Relaxed structures from a DFT study of Hf(NEt2)4 adsorbed on amorphous SiO2 with 2.1 OSiMe3 and 2.1 OH per nm²

They can include metastable forms and reference structures, such as a clean host or a free molecule. Learned potentials proposed many of the starting structures, and made any amorphous part.

A slab (C25H76HfN4O60Si32), relaxed in r2SCAN+rVV10 with the first 34 atoms held:
198
Lattice="12.0481 0 0 -0.1842 12.0409 0 0 0 38" pbc="T T F"
H 6.495 8.504 5
H 1.397 2.37 5.221
H 5.891 4.253 5.189
H 11.44 11.547 5.236
O 0.269 11.591 5.618
O 0.771 2.226 5.933
O 8.161 3.645 6.092
H 10.633 4.226 6.212
Si 6.606 3.958 6.436
Si 6.571 8.685 6.449
Si 0.771 0.764 6.654
O 7.192 10.182 6.744
H 2.94 4.14 6.884
Si 9.444 3.98 7.027
O 5.941 2.668 7.147
O 7.549 7.546 7.092
O 5.076 8.57 7.086
O 2.237 0.405 7.21
O 6.488 5.182 7.481
O 9.145 0.083 7.704
O 11.695 0.874 7.784
O 9.067 5.368 7.81
O 3.884 10.753 7.875
O 9.703 2.679 7.951
Si 7.654 6.183 7.968
Si 7.948 10.878 8
Si 3.326 0.06 8.346
Si 10.2 1.178 8.301
Si 4.285 9.267 8.312
O 8.806 9.659 8.647
O 2.967 8.441 8.835
O 6.863 11.426 9.101
O 5.329 9.28 9.562
O 2.308 11.819 9.685
Si 3.017 4.296 8.328
O 3.018 5.893 8.448
O 4.47 1.164 8.66
Si 5.363 2.515 8.665
O 4.387 3.749 8.988
O 1.812 3.59 9.153
O 7.323 6.436 9.53
Si 2.848 7.015 9.566
O 6.532 2.613 9.8
O 10.339 1.097 9.906
Si 9.203 9.481 10.215
O 1.402 6.768 10.26
O 11.74 3.265 10.543
O 10.672 10.043 10.509
O 4.138 7.019 10.566
Si 1.308 3.312 10.671
O 9.014 7.969 10.716
Si 7.101 11.479 10.702
O 9.036 3.175 10.768
Si 10.454 2.368 10.918
Si 4.968 8.388 10.905
Si 7.605 2.434 11.002
Si 7.672 7.082 10.963
Si 2.019 0.288 11.141
O 7.934 0.854 11.077
O 8.178 10.359 11.107
O 1.975 1.921 11.22
O 0.337 11.817 11.395
O 6.412 7.985 11.497
O 1.707 4.572 11.64
Si 1.167 6.114 11.736
O 5.851 11.261 11.704
O 3.966 9.234 11.847
Si 11.403 10.624 11.83
O 7.972 6.019 12.127
O 11.711 6.12 12.343
O 2.783 11.617 12.257
O 10.712 1.861 12.417
O 0.197 9.358 12.378
O 7.107 2.777 12.508
O 1.948 7.198 12.678
Si 3.366 10.259 12.944
O 10.347 11.29 12.895
Si 1.145 8.461 13.347
Si 5.955 11.216 13.349
H 8.01 10.325 13.441
Si 10.312 0.764 13.526
Si 8.29 6.301 13.713
Si 7.344 1.847 13.838
O 9.729 7.067 13.8
O 6.228 0.684 13.879
O 8.76 1.063 13.897
H 4.69 4.287 13.938
Si 11.243 6.521 13.875
O 2.263 9.503 13.866
O 7.143 10.227 13.855
O 4.574 10.642 13.935
H 4.158 2.601 14.015
H 7.025 8.137 14.138
O 7.136 7.211 14.395
O 0.143 7.762 14.405
O 8.502 4.939 14.513
H 1.926 0.014 14.56
C 4.36 3.493 14.614
H 4.128 7.445 14.568
H 7.849 4.255 14.729
O 11.208 0.954 14.834
O 11.45 5.272 14.848
H 11.216 9.876 15.043
O 7.083 2.779 15.125
H 3.415 3.812 15.059
C 1.751 0.181 15.624
C 3.802 7.241 15.59
H 2.709 7.265 15.601
H 4.119 6.229 15.847
H 2.126 1.181 15.86
Si 5.638 3.154 15.924
Si 11.982 0.072 16.017
C 11.053 10.412 15.976
H 9.97 10.509 16.104
H 1.277 3.331 16.209
H 2.168 11.501 16.182
H 6.364 5.484 16.261
H 4.04 9.258 16.293
H 4.949 0.824 16.409
H 10.097 2.956 16.35
H 5.485 8.276 16.419
H 8.391 8.345 16.42
H 1.932 4.943 16.519
Si 11.515 4.986 16.485
C 4.4 8.253 16.562
C 1.145 4.239 16.802
H 11.42 9.779 16.785
H 9.18 4.368 16.877
C 6.071 4.657 16.914
C 5.172 1.714 17.002
C 10.134 3.849 16.977
H 1.809 9.327 16.966
H 10.379 7.082 17.135
H 0.076 7.312 17.069
H 7.415 9.52 17.317
C 11.34 6.616 17.368
C 8.153 8.72 17.418
H 5.237 5.001 17.531
H 4.282 1.954 17.591
H 6.906 4.444 17.586
C 11.655 0.808 17.692
H 5.977 1.469 17.699
H 0 1.82 17.79
H 2.231 7.026 17.799
H 6.763 7.128 17.791
H 9.063 9.148 17.842
H 10.589 0.831 17.927
H 1.288 3.984 17.856
H 10.246 3.533 18.018
N 4.133 7.956 17.959
C 1.92 9.148 18.038
C 7.616 7.604 18.307
C 2.716 7.874 18.305
H 0.101 0.185 18.445
H 8.373 6.803 18.39
H 11.391 6.488 18.453
H 0.919 9.072 18.469
H 2.42 10.012 18.481
H 3.44 5.249 18.896
H 4.718 10.49 18.915
H 2.637 7.642 19.38
H 4.257 3.89 19.641
N 7.182 8.037 19.626
Hf 5.177 7.712 19.695
H 4.853 12.01 19.794
C 3.828 4.883 19.853
C 5.021 10.934 19.869
H 6.475 3.575 20.008
H 7.512 5.008 20.027
H 8.597 9.545 20.05
H 6.093 10.761 19.995
N 4.861 5.793 20.323
H 1.926 4.011 20.449
H 9.117 7.902 20.4
C 8.245 8.578 20.444
C 6.884 4.362 20.645
C 2.66 4.729 20.826
H 3.169 10.628 20.909
H 2.16 5.689 20.973
C 4.229 10.351 21.032
N 4.396 8.913 21.164
C 5.772 5.187 21.289
H 7.511 3.888 21.404
H 2.996 4.376 21.803
H 1.862 8.032 21.796
H 6.229 5.978 21.895
C 7.823 8.766 21.89
H 5.211 4.561 21.998
H 6.958 9.427 21.962
H 4.558 10.84 21.965
H 7.548 7.81 22.343
C 3.899 8.409 22.435
H 4.178 7.354 22.522
H 8.64 9.195 22.474
C 2.386 8.53 22.615
H 2.064 9.572 22.636
H 4.399 8.938 23.265
H 2.071 8.067 23.553

A slab (C25H76HfN4O60Si32), relaxed in r2SCAN+rVV10 with the first 34 atoms held:
198
Lattice="12.0481 0 0 -0.1842 12.0409 0 0 0 38" pbc="T T F"
H 6.495 8.504 5
H 1.397 2.37 5.221
H 5.891 4.253 5.189
H 11.44 11.547 5.236
O 0.269 11.591 5.618
O 0.771 2.226 5.933
O 8.161 3.645 6.092
H 10.633 4.226 6.212
Si 6.606 3.958 6.436
Si 6.571 8.685 6.449
Si 0.771 0.764 6.654
O 7.192 10.182 6.744
H 2.94 4.14 6.884
Si 9.444 3.98 7.027
O 5.941 2.668 7.147
O 7.549 7.546 7.092
O 5.076 8.57 7.086
O 2.237 0.405 7.21
O 6.488 5.182 7.481
O 9.145 0.083 7.704
O 11.695 0.874 7.784
O 9.067 5.368 7.81
O 3.884 10.753 7.875
O 9.703 2.679 7.951
Si 7.654 6.183 7.968
Si 7.948 10.878 8
Si 3.326 0.06 8.346
Si 10.2 1.178 8.301
Si 4.285 9.267 8.312
O 8.806 9.659 8.647
O 2.967 8.441 8.835
O 6.863 11.426 9.101
O 5.329 9.28 9.562
O 2.308 11.819 9.685
Si 3.014 4.292 8.33
O 3.008 5.889 8.452
O 4.472 1.164 8.661
Si 5.365 2.515 8.666
O 4.387 3.748 8.989
O 1.811 3.579 9.153
O 7.324 6.43 9.531
Si 2.847 7.015 9.568
O 6.539 2.618 9.796
O 10.343 1.097 9.907
Si 9.196 9.482 10.218
O 1.406 6.769 10.275
O 10.667 10.033 10.523
O 11.745 3.261 10.565
O 4.14 7.018 10.564
Si 1.314 3.306 10.675
O 9.007 7.97 10.717
Si 7.096 11.492 10.698
O 9.048 3.171 10.789
Si 10.462 2.357 10.935
Si 4.968 8.387 10.905
Si 7.608 2.442 11.005
Si 7.669 7.078 10.965
Si 2.01 0.279 11.14
O 7.936 0.861 11.078
O 8.167 10.363 11.107
O 1.971 1.911 11.225
O 0.332 11.8 11.402
O 6.412 7.984 11.495
O 1.736 4.565 11.637
O 5.828 11.295 11.68
Si 1.192 6.105 11.751
Si 11.398 10.609 11.846
O 3.974 9.231 11.856
O 7.971 6.026 12.137
O 2.774 11.605 12.25
O 10.728 1.833 12.43
O 11.744 6.084 12.373
O 0.188 9.344 12.405
O 7.094 2.796 12.504
O 1.968 7.198 12.689
Si 3.362 10.257 12.945
O 10.334 11.274 12.906
H 7.958 10.295 13.291
Si 5.937 11.247 13.324
Si 1.153 8.452 13.366
Si 10.29 0.746 13.54
Si 8.308 6.346 13.713
Si 7.327 1.873 13.84
O 9.76 7.083 13.773
O 7.13 10.243 13.787
O 6.21 0.711 13.868
O 8.742 1.089 13.879
Si 11.259 6.508 13.892
O 2.27 9.5 13.878
O 4.565 10.673 13.927
H 4.192 3.231 14.007
H 7.069 8.213 14.127
H 4.914 4.828 14.253
H 1.986 0.19 14.434
O 7.187 7.29 14.39
O 0.173 7.734 14.429
O 8.492 4.998 14.549
H 7.84 4.297 14.704
C 4.484 3.963 14.766
O 11.141 0.898 14.88
O 11.413 5.272 14.892
H 4.524 8.061 14.871
O 7.073 2.812 15.124
H 11.261 9.969 15.087
H 3.573 4.301 15.267
C 1.822 0.478 15.473
H 2.062 1.542 15.556
C 4.449 7.88 15.944
H 8.476 11.04 15.919
Si 0.071 0.155 16.001
Si 5.684 3.241 15.991
H 4.742 0.955 16.117
H 3.537 7.302 16.112
C 11.512 10.387 16.061
H 2.351 11.966 16.09
H 5.305 7.27 16.236
H 10.283 2.837 16.308
H 6.898 11.727 16.311
H 3.536 9.766 16.43
H 5.285 9.81 16.391
Si 11.284 5.095 16.544
H 0.298 9.808 16.464
H 1.366 3.837 16.665
C 4.436 9.197 16.713
H 10.652 10.215 16.715
C 7.905 11.551 16.695
C 5.003 1.735 16.835
H 9.086 4.042 16.779
H 6.728 5.361 16.756
H 8.556 0.481 16.873
C 10.111 3.711 16.939
H 1.635 5.567 16.907
H 9.647 6.919 16.901
C 0.966 4.734 17.146
H 11.299 7.533 17.059
C 6.233 4.51 17.23
C 10.647 6.685 17.279
H 4.093 1.998 17.382
H 1.87 8.395 17.381
H 5.711 1.311 17.552
C 11.827 0.866 17.694
H 7.456 9.711 17.699
H 0.142 1.889 17.802
H 5.363 4.893 17.771
H 10.77 0.847 17.966
H 10.215 3.403 17.983
H 6.919 4.082 17.966
C 7.85 10.71 17.964
H 0.998 4.579 18.227
N 4.527 9.039 18.155
H 8.88 10.531 18.323
H 0.314 0.241 18.415
H 10.572 6.595 18.367
H 3.737 7.087 18.404
C 2.089 8.469 18.449
C 3.549 8.122 18.734
H 7.723 1.275 18.818
H 1.855 9.485 18.775
H 3.302 11.326 18.828
H 1.422 7.778 18.97
N 7.039 11.274 19.037
H 5.938 6.805 19.243
H 7.66 6.578 19.413
H 2.422 0.463 19.603
C 7.785 0.46 19.56
H 4.173 0.703 19.624
Hf 5.711 9.825 19.615
H 8.866 0.313 19.741
H 9.502 8.637 19.709
C 3.2 11.993 19.69
H 3.697 8.107 19.827
C 6.759 6.899 19.959
N 6.854 8.3 20.337
H 6.064 1.116 20.701
H 9.457 7.153 20.665
C 9.339 8.237 20.712
C 7.128 0.925 20.846
H 6.381 4.924 20.759
C 3.287 11.229 21.003
C 6.517 5.945 21.125
H 2.424 10.547 21.08
H 7.598 1.846 21.197
C 7.957 8.63 21.23
N 4.55 10.522 21.151
H 10.117 8.625 21.373
H 7.946 9.717 21.389
H 7.217 0.172 21.632
H 5.621 6.236 21.678
H 7.355 5.936 21.824
H 3.179 11.943 21.835
H 7.807 8.184 22.226
C 4.854 10.195 22.536
H 4.003 8.208 22.566
H 5.888 9.838 22.596
C 3.941 9.133 23.144
H 4.806 11.11 23.149
H 2.899 9.46 23.154
H 4.232 8.914 24.174

A slab (C25H76HfN4O60Si32), relaxed in r2SCAN+rVV10 with the first 34 atoms held:
198
Lattice="12.0481 0 0 -0.1842 12.0409 0 0 0 38" pbc="T T F"
H 6.495 8.504 5
H 1.397 2.37 5.221
H 5.891 4.253 5.189
H 11.44 11.547 5.236
O 0.269 11.591 5.618
O 0.771 2.226 5.933
O 8.161 3.645 6.092
H 10.633 4.226 6.212
Si 6.606 3.958 6.436
Si 6.571 8.685 6.449
Si 0.771 0.764 6.654
O 7.192 10.182 6.744
H 2.94 4.14 6.884
Si 9.444 3.98 7.027
O 5.941 2.668 7.147
O 7.549 7.546 7.092
O 5.076 8.57 7.086
O 2.237 0.405 7.21
O 6.488 5.182 7.481
O 9.145 0.083 7.704
O 11.695 0.874 7.784
O 9.067 5.368 7.81
O 3.884 10.753 7.875
O 9.703 2.679 7.951
Si 7.654 6.183 7.968
Si 7.948 10.878 8
Si 3.326 0.06 8.346
Si 10.2 1.178 8.301
Si 4.285 9.267 8.312
O 8.806 9.659 8.647
O 2.967 8.441 8.835
O 6.863 11.426 9.101
O 5.329 9.28 9.562
O 2.308 11.819 9.685
Si 3.015 4.292 8.33
O 3.008 5.889 8.452
O 4.472 1.164 8.662
Si 5.365 2.515 8.666
O 4.388 3.749 8.989
O 1.812 3.579 9.153
O 7.323 6.431 9.531
Si 2.847 7.015 9.568
O 6.539 2.618 9.797
O 10.342 1.097 9.907
Si 9.196 9.482 10.218
O 1.407 6.77 10.276
O 10.667 10.033 10.524
O 11.745 3.262 10.562
O 4.14 7.018 10.564
Si 1.314 3.306 10.675
O 9.007 7.97 10.717
Si 7.096 11.492 10.698
O 9.047 3.171 10.79
Si 10.462 2.357 10.934
Si 4.968 8.386 10.905
Si 7.607 2.442 11.006
Si 7.67 7.078 10.965
Si 2.01 0.279 11.14
O 7.936 0.861 11.078
O 8.167 10.363 11.107
O 1.971 1.911 11.225
O 0.331 11.801 11.4
O 6.413 7.984 11.495
O 1.735 4.565 11.637
O 5.829 11.295 11.682
Si 1.192 6.106 11.751
Si 11.399 10.61 11.846
O 3.975 9.23 11.857
O 7.971 6.023 12.134
O 2.774 11.603 12.248
O 10.732 1.833 12.428
O 11.743 6.085 12.372
O 0.192 9.347 12.404
O 7.093 2.795 12.505
O 1.967 7.197 12.69
Si 3.363 10.256 12.946
O 10.337 11.275 12.909
H 7.958 10.293 13.299
Si 5.938 11.246 13.326
Si 1.153 8.452 13.366
Si 10.293 0.749 13.539
Si 8.308 6.337 13.712
Si 7.329 1.873 13.842
O 9.757 7.08 13.773
O 7.128 10.24 13.79
O 6.213 0.709 13.872
O 8.745 1.092 13.877
Si 11.258 6.509 13.891
O 2.272 9.498 13.88
O 4.564 10.675 13.928
H 4.183 3.194 14.037
H 7.062 8.197 14.132
H 4.896 4.797 14.269
H 1.99 0.231 14.387
O 7.184 7.275 14.393
O 0.17 7.737 14.427
O 8.499 4.987 14.542
H 7.845 4.29 14.709
C 4.476 3.932 14.79
O 11.145 0.905 14.879
O 11.416 5.273 14.892
H 4.57 8.13 14.962
O 7.078 2.809 15.129
H 11.292 9.984 15.096
H 3.566 4.266 15.298
C 1.841 0.518 15.429
H 2.074 1.584 15.508
H 8.543 11.043 15.902
Si 0.102 0.179 15.987
Si 5.693 3.226 16.008
C 4.517 7.976 16.04
H 2.385 12.011 16.033
H 4.778 0.932 16.143
C 11.564 10.406 16.064
H 3.628 7.371 16.239
H 10.29 2.841 16.313
H 5.397 7.403 16.337
H 6.98 11.772 16.282
H 0.365 9.837 16.446
H 5.304 9.938 16.436
Si 11.289 5.1 16.544
H 3.557 9.852 16.476
H 1.38 3.855 16.664
H 10.722 10.229 16.739
C 7.986 11.588 16.665
H 8.657 0.515 16.81
H 9.093 4.046 16.785
H 6.725 5.358 16.752
C 4.47 9.312 16.774
C 5.033 1.715 16.86
C 10.118 3.715 16.943
H 1.635 5.585 16.913
H 9.655 6.928 16.897
C 0.973 4.747 17.147
H 11.308 7.538 17.061
C 6.239 4.507 17.237
C 10.653 6.691 17.278
H 4.121 1.969 17.409
H 1.91 8.49 17.461
H 5.746 1.297 17.576
C 11.882 0.897 17.68
H 7.518 9.785 17.725
H 0.183 1.926 17.774
H 5.37 4.89 17.78
H 10.832 0.863 17.977
H 10.223 3.408 17.987
H 6.933 4.09 17.971
C 7.924 10.787 17.959
H 1.004 4.588 18.228
N 4.563 9.193 18.219
H 8.952 10.606 18.322
H 0.397 0.286 18.393
H 10.574 6.601 18.365
H 3.784 7.244 18.53
C 2.129 8.616 18.524
H 7.842 1.372 18.721
C 3.59 8.288 18.825
H 1.889 9.645 18.801
H 3.348 11.485 18.931
N 7.121 11.392 19.016
H 1.465 7.947 19.076
H 5.985 6.941 19.251
H 7.709 6.703 19.386
C 7.882 0.589 19.496
Hf 5.79 9.967 19.646
H 8.958 0.434 19.697
H 9.583 8.693 19.666
C 3.392 0.076 19.815
H 2.395 0.517 19.754
H 4.125 0.883 19.767
H 3.736 8.311 19.918
C 6.821 7.027 19.951
N 6.935 8.425 20.336
H 6.156 1.318 20.582
H 9.521 7.225 20.647
H 6.456 5.048 20.749
C 9.424 8.312 20.677
C 7.215 1.117 20.752
H 7.694 2.044 21.071
C 6.598 6.068 21.117
C 3.368 11.32 21.102
C 8.058 8.74 21.209
H 2.548 10.586 21.175
N 4.674 10.687 21.204
H 10.218 8.696 21.322
H 8.074 9.829 21.354
H 7.281 0.396 21.57
H 5.711 6.356 21.686
H 7.448 6.056 21.802
H 3.236 12.002 21.956
H 7.914 8.31 22.213
H 6.114 10.105 22.596
C 5.06 10.405 22.578
H 4.321 8.38 22.687
H 4.995 11.33 23.175
C 4.235 9.312 23.25
H 3.179 9.584 23.302
H 4.584 9.131 24.27

A slab (C25H76HfN4O60Si32), relaxed in r2SCAN+rVV10 with the first 34 atoms held:
198
Lattice="12.0481 0 0 -0.1842 12.0409 0 0 0 38" pbc="T T F"
H 6.495 8.504 5
H 1.397 2.37 5.221
H 5.891 4.253 5.189
H 11.44 11.547 5.236
O 0.269 11.591 5.618
O 0.771 2.226 5.933
O 8.161 3.645 6.092
H 10.633 4.226 6.212
Si 6.606 3.958 6.436
Si 6.571 8.685 6.449
Si 0.771 0.764 6.654
O 7.192 10.182 6.744
H 2.94 4.14 6.884
Si 9.444 3.98 7.027
O 5.941 2.668 7.147
O 7.549 7.546 7.092
O 5.076 8.57 7.086
O 2.237 0.405 7.21
O 6.488 5.182 7.481
O 9.145 0.083 7.704
O 11.695 0.874 7.784
O 9.067 5.368 7.81
O 3.884 10.753 7.875
O 9.703 2.679 7.951
Si 7.654 6.183 7.968
Si 7.948 10.878 8
Si 3.326 0.06 8.346
Si 10.2 1.178 8.301
Si 4.285 9.267 8.312
O 8.806 9.659 8.647
O 2.967 8.441 8.835
O 6.863 11.426 9.101
O 5.329 9.28 9.562
O 2.308 11.819 9.685
Si 3.015 4.295 8.331
O 3.016 5.892 8.452
O 4.472 1.163 8.66
Si 5.364 2.514 8.664
O 4.386 3.746 8.99
O 1.81 3.594 9.161
O 7.328 6.428 9.536
Si 2.85 7.017 9.569
O 6.542 2.613 9.79
O 10.339 1.091 9.908
Si 9.206 9.475 10.212
O 1.407 6.776 10.271
O 10.684 10.02 10.492
O 11.742 3.254 10.564
O 4.14 7.02 10.568
Si 1.31 3.312 10.68
O 9.009 7.967 10.719
Si 7.101 11.481 10.697
O 9.049 3.165 10.781
Si 10.461 2.35 10.937
Si 4.963 8.393 10.906
Si 7.61 2.438 10.997
Si 7.665 7.083 10.97
Si 2.014 0.286 11.144
O 7.928 0.855 11.088
O 8.182 10.363 11.101
O 1.976 1.92 11.223
O 0.331 11.811 11.391
O 6.41 7.997 11.492
O 1.705 4.576 11.649
Si 1.171 6.122 11.747
O 5.838 11.258 11.678
O 3.957 9.239 11.843
Si 11.397 10.614 11.817
O 7.955 6.047 12.162
O 11.712 6.141 12.346
O 2.775 11.622 12.266
O 10.722 1.835 12.438
O 0.196 9.362 12.389
O 7.103 2.804 12.494
O 1.952 7.2 12.697
O 10.296 11.268 12.841
Si 3.366 10.264 12.945
H 7.983 10.303 13.258
Si 5.953 11.23 13.322
Si 1.148 8.469 13.359
Si 10.283 0.723 13.522
Si 8.274 6.39 13.739
O 6.214 0.704 13.829
Si 7.321 1.871 13.826
O 9.737 7.105 13.799
O 7.177 10.266 13.792
O 8.747 1.099 13.91
H 4.682 4.402 13.902
Si 11.242 6.543 13.877
O 2.271 9.508 13.874
O 4.584 10.647 13.927
H 7.107 8.306 14.141
O 7.165 7.372 14.389
O 0.146 7.777 14.421
O 8.424 5.054 14.6
H 7.796 4.324 14.689
O 11.186 0.778 14.842
O 11.435 5.283 14.835
C 4.909 4.731 14.921
H 5.557 5.608 14.862
H 3.965 1.722 15.072
O 7.028 2.813 15.097
H 10.779 9.611 15.218
H 3.967 5.06 15.371
H 4.39 8.024 15.365
H 9.264 10.411 15.648
H 1.432 11.098 15.615
H 0.735 2.803 15.884
Si 5.642 3.339 15.913
C 4.409 1.957 16.042
C 10.301 10.254 15.958
H 1.884 4.124 16.1
Si 11.194 11.869 16.207
H 5.809 11.154 16.311
H 7.419 11.888 16.266
H 4.85 1.043 16.438
Si 11.614 4.895 16.44
H 3.028 7.533 16.37
C 3.955 8.113 16.363
H 9.687 3.332 16.474
C 0.971 3.676 16.499
H 3.7 9.162 16.533
C 0.97 11.617 16.458
H 1.674 0.528 16.592
H 3.602 2.261 16.715
H 7.214 10.222 16.828
C 6.766 11.218 16.834
H 10.271 9.701 16.902
C 10.033 4.169 17.083
H 9.25 4.929 17.073
H 0.891 6.906 17.073
H 5.191 6.559 17.195
H 11.208 7.202 17.212
H 5.896 8.152 17.253
H 6.951 4.74 17.449
C -0.056 6.458 17.382
C 4.948 7.611 17.405
H 1.151 11.01 17.351
H 9.599 0.991 17.49
H 1.181 3.336 17.516
C 6.279 3.887 17.566
C 10.645 0.725 17.662
H 4.003 11.361 17.665
H 11.191 1.642 17.888
H 3.307 5.4 17.971
H 6.843 3.087 18.054
H 10.157 3.819 18.111
H 5.47 4.189 18.234
H 6.478 0.725 18.265
H 7.419 6.959 18.308
C 6.577 11.703 18.267
H 10.683 0.084 18.547
H -0.008 6.269 18.458
H 2.45 7.687 18.579
H 9.093 7.298 18.71
C 4.213 11.308 18.746
N 4.547 7.788 18.798
H 7.541 11.652 18.783
C 3.174 5.708 19.012
N 5.599 10.919 19
H 4.603 1.412 19.064
C 8.092 7.159 19.149
H 3.554 10.509 19.122
H 2.946 0.82 19.168
C 3.26 7.224 19.163
H 2.2 5.342 19.34
C 3.986 0.58 19.407
H 8.454 5.05 19.536
H 3.947 5.222 19.613
N 7.68 8.388 19.818
Hf 5.737 9.064 19.84
H 9.597 9.222 19.934
C 8.1 5.937 20.065
H 3.065 7.49 20.206
H 7.087 5.734 20.425
H 4.085 0.511 20.492
C 8.761 8.96 20.605
H 7.928 10.966 20.727
H 8.744 6.09 20.933
H 9.168 8.223 21.315
C 8.338 10.195 21.386
H 5.017 7.071 21.61
H 2.592 10.54 21.573
N 4.978 9.157 21.724
H 9.193 10.628 21.908
H 7.576 9.951 22.129
H 4.93 11.191 22.122
C 4.94 7.854 22.381
C 4.511 10.268 22.534
C 2.989 10.385 22.579
H 3.96 7.688 22.855
H 7.027 7.664 22.907
H 2.532 9.48 22.984
H 2.678 11.225 23.206
C 6.054 7.63 23.401
H 4.899 10.192 23.56
H 5.949 6.655 23.885
H 6.041 8.392 24.183

A slab (C9H36O60Si32), relaxed in r2SCAN+rVV10 with the first 34 atoms held:
137
Lattice="12.0481 0 0 -0.1842 12.0409 0 0 0 31" pbc="T T F"
H 6.495 8.504 5
H 1.397 2.37 5.221
H 5.891 4.253 5.189
H 11.44 11.547 5.236
O 0.269 11.591 5.618
O 0.771 2.226 5.933
O 8.161 3.645 6.092
H 10.633 4.226 6.212
Si 6.606 3.958 6.436
Si 6.571 8.685 6.449
Si 0.771 0.764 6.654
O 7.192 10.182 6.744
H 2.94 4.14 6.884
Si 9.444 3.98 7.027
O 5.941 2.668 7.147
O 7.549 7.546 7.092
O 5.076 8.57 7.086
O 2.237 0.405 7.21
O 6.488 5.182 7.481
O 9.145 0.083 7.704
O 11.695 0.874 7.784
O 9.067 5.368 7.81
O 3.884 10.753 7.875
O 9.703 2.679 7.951
Si 7.654 6.183 7.968
Si 7.948 10.878 8
Si 3.326 0.06 8.346
Si 10.2 1.178 8.301
Si 4.285 9.267 8.312
O 8.806 9.659 8.647
O 2.967 8.441 8.835
O 6.863 11.426 9.101
O 5.329 9.28 9.562
O 2.308 11.819 9.685
Si 3.017 4.295 8.329
O 3.018 5.891 8.45
O 4.47 1.163 8.66
Si 5.363 2.514 8.663
O 4.387 3.747 8.99
O 1.812 3.589 9.156
O 7.323 6.434 9.53
Si 2.849 7.016 9.567
O 6.539 2.61 9.789
O 10.339 1.096 9.907
Si 9.2 9.48 10.216
O 1.402 6.771 10.261
O 10.67 10.039 10.515
O 11.743 3.258 10.552
O 4.138 7.019 10.568
Si 1.311 3.309 10.675
O 9.012 7.968 10.717
Si 7.099 11.483 10.701
O 9.04 3.173 10.772
Si 10.455 2.363 10.925
Si 4.968 8.388 10.905
Si 7.607 2.436 10.995
Si 7.67 7.081 10.964
Si 2.013 0.284 11.143
O 7.936 0.855 11.082
O 8.172 10.358 11.106
O 1.979 1.919 11.223
O 0.325 11.824 11.393
O 6.413 7.987 11.495
O 1.706 4.573 11.642
Si 1.165 6.116 11.736
O 5.843 11.274 11.695
O 3.969 9.238 11.845
Si 11.391 10.634 11.834
O 7.967 6.021 12.13
O 11.707 6.123 12.341
O 2.765 11.607 12.265
O 10.71 1.859 12.428
O 0.192 9.381 12.403
O 7.088 2.792 12.489
O 1.941 7.199 12.681
Si 3.367 10.254 12.949
O 10.314 11.299 12.882
Si 5.95 11.232 13.34
Si 1.141 8.464 13.354
H 7.992 10.315 13.357
Si 10.28 0.766 13.532
H 4.687 4.29 13.658
Si 8.284 6.314 13.716
Si 7.312 1.881 13.832
H 4.156 2.606 13.755
O 9.727 7.07 13.795
O 7.154 10.258 13.835
O 6.213 0.702 13.868
O 8.739 1.118 13.912
Si 11.239 6.527 13.872
O 2.281 9.481 13.875
O 4.574 10.653 13.934
H 7.034 8.16 14.15
C 4.311 3.519 14.336
O 7.137 7.231 14.393
O 0.137 7.766 14.408
O 8.487 4.949 14.517
H 3.333 3.845 14.697
H 7.814 4.288 14.747
O 11.448 5.278 14.844
H 1.645 11.803 14.775
O 11.168 0.903 14.854
O 6.993 2.83 15.1
H 10.974 9.82 15.092
Si 5.483 3.237 15.755
C 1.412 12.014 15.82
C 10.834 10.341 16.038
H 2.022 0.951 16.058
H 1.156 3.178 16.056
H 6.066 5.627 16.105
Si 11.621 12.026 16.09
H 9.756 10.429 16.208
H 4.758 0.926 16.264
H 9.968 3.054 16.355
H 1.951 4.711 16.431
H 1.925 11.268 16.43
Si 11.547 4.958 16.47
C 1.116 4.059 16.701
C 5.771 4.785 16.735
C 4.933 1.835 16.842
H 11.239 9.698 16.824
H 9.177 4.522 16.927
C 10.091 3.932 16.993
H 0.364 7.188 17.14
H 10.649 7.148 17.194
H 4.856 5.071 17.263
H 4 2.095 17.35
C 11.553 6.57 17.406
H 6.55 4.633 17.486
H 5.679 1.615 17.609
C 11.399 0.776 17.721
H 1.266 3.737 17.734
H 11.844 1.766 17.821
H 10.321 0.871 17.868
H 10.209 3.592 18.024
H 11.791 0.151 18.529
H 11.583 6.389 18.484

The free adsorbate (C16H40HfN4), relaxed in r2SCAN+rVV10:
61
C16H40HfN4
Hf 0.169 0.018 0.015
C -0.902 -0.313 -4.123
C -0.544 0.72 -3.058
N -0.883 0.319 -1.707
C -2.306 0.131 -1.444
C -3.164 1.381 -1.614
H -0.441 -1.276 -3.891
H -1.98 -0.465 -4.194
H -0.551 0.012 -5.105
H 0.533 0.904 -3.092
H -1.017 1.679 -3.317
H -2.719 -0.685 -2.056
H -2.415 -0.215 -0.403
H -2.795 2.188 -0.978
H -3.163 1.732 -2.647
H -4.2 1.173 -1.338
C -2.295 -3.049 1.044
C -1.101 -2.858 0.111
N -0.118 -1.909 0.613
C 0.773 -2.461 1.627
C 1.903 -3.314 1.056
H -2.996 -3.782 0.637
H -2.825 -2.104 1.182
H -1.981 -3.4 2.029
H -0.63 -3.834 -0.079
H -1.46 -2.508 -0.862
H 0.2 -3.045 2.361
H 1.217 -1.635 2.197
H 2.536 -2.704 0.41
H 1.515 -4.146 0.466
H 2.521 -3.73 1.855
C 3.261 0.68 -2.376
C 2.619 -0.291 -1.387
N 2.181 0.314 -0.137
C 3.268 0.849 0.654
C 2.851 1.185 2.075
H 2.616 1.546 -2.542
H 4.217 1.045 -1.999
H 3.446 0.193 -3.336
H 3.323 -1.117 -1.191
H 1.747 -0.765 -1.875
H 3.692 1.751 0.187
H 4.091 0.113 0.684
H 2.488 0.296 2.597
H 3.698 1.585 2.634
H 2.048 1.923 2.088
C -0.04 3.232 0.206
C -0.738 2.639 1.421
N -0.57 1.199 1.519
C -1.001 0.675 2.806
C -2.507 0.762 3.05
H 1.035 3.037 0.233
H -0.188 4.313 0.168
H -0.435 2.81 -0.723
H -0.333 3.111 2.332
H -1.802 2.922 1.388
H -0.476 1.208 3.617
H -0.7 -0.375 2.874
H -2.77 0.296 4.002
H -3.05 0.246 2.255
H -2.853 1.796 3.081
